Relaxed surfaces of Ba3Ir2O9 (P-6m2)

Miller indices refer to the conventional cell with roughly a = 5.8 Å, c = 14.4 Å. A slab's termination, or an adsorbate's site, needn't be the most stable one. Unless it was free, the lattice is the bulk crystal's, which may come from another functional.

A (0001) slab (12 Ba, 8 Ir and 36 O atoms), relaxed in r2SCAN with the first 20 atoms held:
56
Lattice="5.8107 0 0 0 10.0502 0 0 0 27.9152" pbc="T T F"
Ir 0 0.013 11.878
Ir 2.905 5.038 11.878
O 1.366 0.803 12.845
O 4.444 0.803 12.845
O 1.539 5.828 12.845
O 4.272 5.828 12.845
O 2.905 3.464 12.854
O 0 8.489 12.854
Ba 0 3.356 13.082
Ba 2.905 8.381 13.082
Ba 2.905 5.014 15.291
Ba 0 10.039 15.291
O 2.905 0.035 15.354
O 1.491 2.476 15.363
O 4.319 2.476 15.363
O 0 5.061 15.354
O 1.414 7.501 15.363
O 4.397 7.501 15.363
Ir 2.905 1.663 16.242
Ir 0 6.688 16.242
O 1.398 0.823 8.206
O 4.413 0.823 8.206
O 2.905 3.425 8.203
O 1.507 5.848 8.206
O 4.303 5.848 8.206
O 0 8.45 8.203
Ba 0 3.363 8.317
Ba 2.905 8.388 8.317
Ir 0 0.014 9.082
Ir 2.905 5.039 9.082
O 0 1.525 10.502
O 1.598 4.283 10.503
O 4.213 4.283 10.503
O 2.905 6.55 10.502
O 1.307 9.308 10.503
O 4.503 9.308 10.503
Ba 2.905 1.686 10.568
Ba 0 6.711 10.568
O 1.6 0.907 17.644
O 4.211 0.907 17.644
O 2.905 3.169 17.646
O 1.306 5.932 17.644
O 4.505 5.932 17.644
O 0 8.194 17.646
Ba 0 3.334 17.666
Ba 2.905 8.359 17.666
Ir 2.905 1.661 19.062
Ir 0 6.686 19.062
Ba 2.905 5.011 19.85
Ba 0 10.036 19.85
O 1.509 2.469 19.948
O 4.301 2.469 19.948
O 1.396 7.494 19.948
O 4.415 7.494 19.948
O 2.905 0.049 19.95
O 0 5.074 19.95

A (11-20) slab (24 Ba, 16 Ir and 72 O atoms), relaxed in r2SCAN:
112
Lattice="10.0502 0 0 0 14.3241 0 0 0 27.344" pbc="T T F"
O 9.5 0 8.147
O 7.34 4.78 8.058
O 7.34 9.544 8.058
O 1.001 2.596 8.2
O 5.768 7.162 8.17
O 1.001 11.729 8.2
Ba 9.663 4.697 9.313
Ir 6.529 5.75 9.348
Ir 6.529 8.573 9.348
Ba 9.662 9.628 9.312
O 1.651 0 9.384
Ir 0.175 1.399 9.357
Ba 3.44 7.162 9.389
O 8.023 7.162 9.369
Ir 0.175 12.925 9.357
Ba 7.095 0 9.45
O 8.6 2.307 9.492
O 4.885 4.849 9.47
O 4.885 9.475 9.47
O 8.6 12.017 9.492
Ba 3.296 2.659 9.589
Ba 3.296 11.665 9.59
O 9.455 0 10.647
O 2.276 4.886 10.588
O 2.275 9.438 10.587
O 5.886 2.294 10.717
O 5.783 7.162 10.715
O 5.886 12.03 10.717
O 0.902 2.271 10.843
O 7.395 4.886 10.81
O 0.801 7.162 10.803
O 7.395 9.438 10.809
O 0.902 12.053 10.842
O 4.389 0 10.852
O 3.068 7.162 12.048
O 6.658 0 12.139
Ir 5.153 1.382 12.147
Ir 1.577 5.756 12.077
Ir 1.577 8.568 12.077
Ir 5.153 12.942 12.147
O 3.58 2.378 12.207
O 10.002 4.857 12.158
Ba 8.257 7.162 12.199
O 10.002 9.467 12.157
O 3.58 11.946 12.207
Ba 1.748 0 12.26
Ba 8.486 2.596 12.262
Ba 5.063 4.864 12.277
Ba 5.063 9.46 12.276
Ba 8.486 11.729 12.262
O 0.868 7.162 13.395
O 4.426 0 13.452
O 5.971 2.368 13.478
O 2.446 4.887 13.458
O 2.446 9.437 13.457
O 5.971 11.956 13.478
O 9.451 0 13.892
O 0.946 2.368 13.866
O 7.471 4.887 13.887
O 5.894 7.162 13.949
O 7.471 9.437 13.886
O 0.946 11.956 13.866
Ba 6.773 0 15.084
O 8.605 2.378 15.137
Ba 3.461 2.595 15.082
Ba 0.038 4.864 15.068
Ba 3.232 7.162 15.145
Ba 0.038 9.46 15.067
Ba 3.46 11.728 15.082
O 8.605 11.946 15.137
O 1.633 0 15.205
Ir 0.128 1.382 15.197
O 4.977 4.857 15.187
O 4.977 9.468 15.186
Ir 0.128 12.942 15.197
Ir 6.602 5.756 15.267
O 8.093 7.162 15.296
Ir 6.602 8.568 15.267
O 9.415 0 16.492
O 5.927 2.271 16.502
O 2.37 4.886 16.535
O 5.826 7.162 16.541
O 2.37 9.438 16.534
O 5.927 12.053 16.501
O 0.861 2.294 16.627
O 0.757 7.162 16.629
O 0.861 12.03 16.627
O 4.43 0 16.697
O 7.3 4.886 16.757
O 7.301 9.438 16.756
Ba 8.321 2.659 17.754
Ba 8.321 11.665 17.755
Ba 2.07 0 17.894
O 3.575 2.307 17.853
O 9.91 4.849 17.874
O 9.91 9.476 17.874
O 3.574 12.017 17.852
O 6.676 0 17.96
Ir 5.2 1.399 17.987
Ba 4.637 4.696 18.032
Ir 1.504 5.751 17.996
O 2.998 7.162 17.975
Ba 8.465 7.162 17.955
Ir 1.504 8.574 17.996
Ba 4.637 9.628 18.031
Ir 5.2 12.925 17.987
O 6.026 2.596 19.144
O 6.026 11.728 19.144
O 4.475 0 19.197
O 0.743 7.162 19.174
O 2.314 4.781 19.286
O 2.314 9.544 19.286

A (10-10) slab (24 Ba, 16 Ir and 72 O atoms, net moment 0.8 μB), relaxed in r2SCAN with the first 62 atoms held:
112
Lattice="5.8107 0 0 0 14.3241 0 0 0 35.8794" pbc="T T F"
O 2.905 7.162 12.722
Ba 0 2.591 12.925
Ba 0 7.162 12.904
Ba 0 11.733 12.925
O 2.905 2.364 13.034
O 2.905 11.961 13.034
O 1.614 0 13.86
O 4.197 0 13.86
Ir 2.905 1.387 14.608
Ba 2.905 4.8 14.583
O 0 4.863 14.63
O 0 9.461 14.63
Ba 2.905 9.524 14.583
Ir 2.905 12.937 14.608
O 1.539 2.354 15.397
O 4.272 2.354 15.397
O 1.539 11.97 15.397
O 4.272 11.97 15.397
O 1.29 7.162 15.51
O 4.521 7.162 15.51
O 2.905 0 16.101
Ba 0 0 16.279
Ir 0 5.751 16.257
Ir 0 8.573 16.257
O 1.414 4.872 17.071
O 4.397 4.872 17.071
O 1.414 9.452 17.071
O 4.397 9.452 17.071
O 0 7.162 17.747
Ba 2.905 7.162 17.929
Ba 2.905 2.591 17.95
Ba 2.905 11.733 17.95
O 0 2.364 18.059
O 0 11.961 18.059
O 1.291 0 18.885
O 4.519 0 18.885
Ir 0 1.387 19.633
Ba 0 4.8 19.609
Ba 0 9.524 19.609
Ir 0 12.937 19.633
O 2.905 4.863 19.655
O 2.905 9.461 19.655
O 1.366 2.354 20.423
O 4.444 2.354 20.423
O 1.366 11.97 20.423
O 4.444 11.97 20.423
O 1.616 7.162 20.536
O 4.195 7.162 20.536
O 0 0 21.127
Ba 2.905 0 21.305
Ir 2.905 5.751 21.282
Ir 2.905 8.573 21.282
O 1.491 4.872 22.096
O 4.319 4.872 22.096
O 1.491 9.452 22.096
O 4.319 9.452 22.096
O 2.905 7.162 22.772
Ba 0 2.591 22.975
Ba 0 7.162 22.954
Ba 0 11.733 22.975
O 2.905 2.364 23.084
O 2.905 11.961 23.084
O 0 2.457 8.068
O 0 11.73 8.102
Ba 2.905 2.292 8.41
Ba 2.905 11.974 8.351
O 1.393 14.253 8.768
O 4.418 14.253 8.768
Ir 0 1.281 9.526
Ir 0 12.986 9.539
O 2.905 4.805 9.584
O 2.905 9.51 9.576
Ba 0 4.663 9.801
Ba 0 9.571 9.774
O 1.328 2.328 10.425
O 4.482 2.328 10.425
O 1.343 11.999 10.415
O 4.468 11.999 10.415
O 1.601 7.163 10.481
O 4.209 7.163 10.481
O 0 14.319 11.05
Ir 2.905 5.769 11.186
Ir 2.905 8.555 11.186
Ba 2.905 0.016 11.387
O 1.497 4.885 12.027
O 4.314 4.885 12.027
O 1.495 9.448 12.018
O 4.315 9.448 12.018
O 1.609 0 23.917
O 4.201 0 23.917
Ir 2.905 1.4 24.678
Ba 2.905 4.714 24.679
O 0 4.865 24.708
O 0 9.459 24.708
Ba 2.905 9.609 24.68
Ir 2.905 12.924 24.678
O 1.478 2.317 25.379
O 4.333 2.317 25.379
O 1.478 12.007 25.379
O 4.333 12.007 25.379
O 1.273 7.162 25.594
O 4.538 7.162 25.594
Ba 0 0 26.118
O 2.905 0 26.119
Ir 0 5.729 26.365
Ir 0 8.595 26.365
O 1.456 4.93 27.065
O 4.355 4.93 27.065
O 1.456 9.394 27.065
O 4.355 9.394 27.065
O 0 7.162 27.799
Ba 2.905 7.161 27.833

A (10-11) slab (36 Ba, 24 Ir and 108 O atoms), relaxed in r2SCAN with the first 68 atoms held:
168
Lattice="11.6091 0 0 2.9084 15.1817 0 0 0 30.0206" pbc="T T F"
Ba 2.887 7.321 12.628
O 5.786 7.268 12.56
Ba 8.691 7.321 12.628
O 11.591 7.268 12.56
Ba 5.809 12.402 12.646
Ba 11.614 12.402 12.646
O 4.275 9.886 12.707
O 7.349 9.877 12.703
O 10.08 9.886 12.707
O 13.154 9.877 12.703
O 2.907 12.34 12.822
O 8.711 12.34 12.822
Ba 5.783 4.538 13.425
Ba 11.588 4.538 13.425
O 1.473 2.082 13.479
O 4.293 2.092 13.479
O 7.277 2.082 13.479
O 10.098 2.092 13.479
O 2.88 4.475 13.603
O 8.685 4.475 13.603
Ir 2.907 10.537 13.77
Ir 8.712 10.537 13.77
O 4.275 14.328 14.267
O 7.349 14.337 14.27
O 10.08 14.328 14.267
O 13.154 14.337 14.27
Ir 2.881 2.651 14.541
Ir 8.686 2.651 14.541
Ir 2.907 13.155 14.689
Ir 8.712 13.155 14.689
Ba 5.801 8.847 14.95
Ba 11.606 8.847 14.95
O 2.907 9.102 14.939
O 8.712 9.102 14.939
O 4.201 11.598 14.935
O 7.419 11.599 14.932
O 10.005 11.598 14.935
O 13.223 11.599 14.932
O 1.473 6.421 15.002
O 4.293 6.413 14.997
O 7.277 6.421 15.002
O 10.098 6.413 14.997
Ir 2.881 5.312 15.476
Ir 8.686 5.312 15.476
O 1.589 3.735 15.71
O 4.171 3.734 15.712
O 7.394 3.735 15.71
O 9.975 3.734 15.712
Ba 5.783 1.197 15.809
Ba 11.587 1.197 15.809
O 2.878 1.281 15.789
O 8.682 1.281 15.789
O 2.907 13.544 16.499
O 8.712 13.544 16.499
Ba 5.801 13.736 16.667
Ba 11.606 13.736 16.667
O 2.878 5.601 17.307
O 8.682 5.601 17.307
Ba 5.783 5.654 17.374
Ba 11.587 5.654 17.374
O 4.441 8.21 17.45
O 10.245 8.21 17.45
Ba 2.901 10.735 17.392
Ba 8.705 10.735 17.392
O 7.171 8.219 17.453
O 12.976 8.219 17.453
O 5.803 10.673 17.569
O 11.608 10.673 17.569
O 4.339 11.528 8.047
O 7.285 11.53 8.045
O 10.144 11.528 8.048
O 13.089 11.53 8.045
O 5.811 13.898 8.08
O 11.615 13.898 8.08
Ba 2.91 14.024 8.134
Ba 8.715 14.024 8.134
O 1.435 3.804 8.82
O 4.349 3.794 8.821
O 7.239 3.804 8.82
O 10.154 3.794 8.821
Ba 2.89 6.139 8.837
Ba 8.695 6.139 8.837
O 5.791 6.162 8.893
O 11.595 6.162 8.893
Ir 5.812 12.048 8.928
Ir 11.617 12.049 8.928
O 1.478 0.672 9.583
O 4.329 0.671 9.581
O 7.283 0.672 9.583
O 10.133 0.671 9.581
Ir 5.793 4.342 9.775
Ir 11.597 4.342 9.775
Ir 5.812 14.726 9.918
Ir 11.617 14.726 9.918
O 4.548 13.147 10.142
O 7.079 13.146 10.141
O 10.353 13.147 10.142
O 12.884 13.147 10.141
O 5.811 10.719 10.195
O 11.616 10.719 10.195
O 4.328 8.082 10.285
O 7.258 8.079 10.28
O 10.133 8.082 10.285
O 13.062 8.079 10.28
Ba 2.905 10.407 10.253
Ba 8.71 10.407 10.253
Ir 5.793 7.031 10.707
Ir 11.597 7.031 10.707
Ba 2.889 2.748 10.882
Ba 8.693 2.748 10.882
O 1.284 5.446 10.963
O 4.496 5.445 10.962
O 7.089 5.446 10.963
O 10.3 5.445 10.962
O 5.788 2.973 11.056
O 11.592 2.973 11.056
O 5.813 15.078 11.746
O 11.617 15.079 11.746
Ba 5.797 0.277 11.955
Ba 11.602 0.277 11.955
Ba 2.873 2.892 18.126
Ba 8.677 2.892 18.126
O 1.373 0.459 18.287
O 4.38 0.459 18.285
O 7.178 0.459 18.287
O 10.184 0.459 18.285
O 5.779 2.842 18.451
O 11.583 2.842 18.451
Ir 5.804 8.898 18.543
Ir 11.609 8.898 18.543
O 7.15 12.691 18.923
O 12.955 12.691 18.923
O 4.437 12.706 18.954
O 10.242 12.706 18.954
Ir 5.774 1.016 19.388
Ir 11.579 1.016 19.388
Ba 2.894 7.152 19.406
Ba 8.698 7.152 19.406
Ir 5.799 11.493 19.43
Ir 11.604 11.493 19.43
O 5.807 7.44 19.667
O 11.611 7.44 19.667
O 4.482 9.989 19.69
O 7.125 9.987 19.693
O 10.286 9.989 19.69
O 12.93 9.987 19.693
O 1.419 4.799 19.867
O 4.337 4.81 19.868
O 7.224 4.799 19.867
O 10.141 4.81 19.868
Ir 5.776 3.64 20.328
Ir 11.58 3.64 20.328
Ba 5.776 14.751 20.339
Ba 11.58 14.751 20.339
O 1.311 2.07 20.53
O 4.43 2.076 20.528
O 7.115 2.071 20.53
O 10.234 2.076 20.528
O 2.876 14.739 20.572
O 8.681 14.739 20.572
Ba 2.885 12.021 20.905
Ba 8.69 12.021 20.905
O 5.775 12.169 21.221
O 11.58 12.169 21.221
Ba 2.873 3.757 21.783
Ba 8.678 3.757 21.783
O 5.777 4.005 22.131
O 11.581 4.005 22.131
